Relaxed point defects in GaAsZr2Pt2 (I-42d)

Each is one defect in a periodic cell, named by the atoms that it adds and removes. Nearby atoms may have rearranged, and its site needn't be the most stable one. Unless it was free, the lattice is the bulk crystal's, which may come from another functional.

One interstitial H atom (As2Ga2HPt4Zr4), relaxed in r2SCAN with the lattice free:
13
Lattice="-0.003 6.1651 -0.068 3.1158 3.012 6.1631 12.4586 12.1864 12.2606" pbc="T T T"
H 1.014 4.254 1.714
Ga 3.206 9.031 6.107
Zr 3.308 6.018 6.298
Pt 7.771 13.606 7.628
Pt 4.775 10.493 7.676
Zr 6.308 12.057 9.234
As 6.329 8.964 9.273
Pt 7.891 10.49 10.705
Pt 11.02 13.564 10.817
As 9.439 15.085 12.23
Zr 9.433 11.999 12.26
Zr 12.639 18.028 15.213
Ga 12.561 15.03 15.388
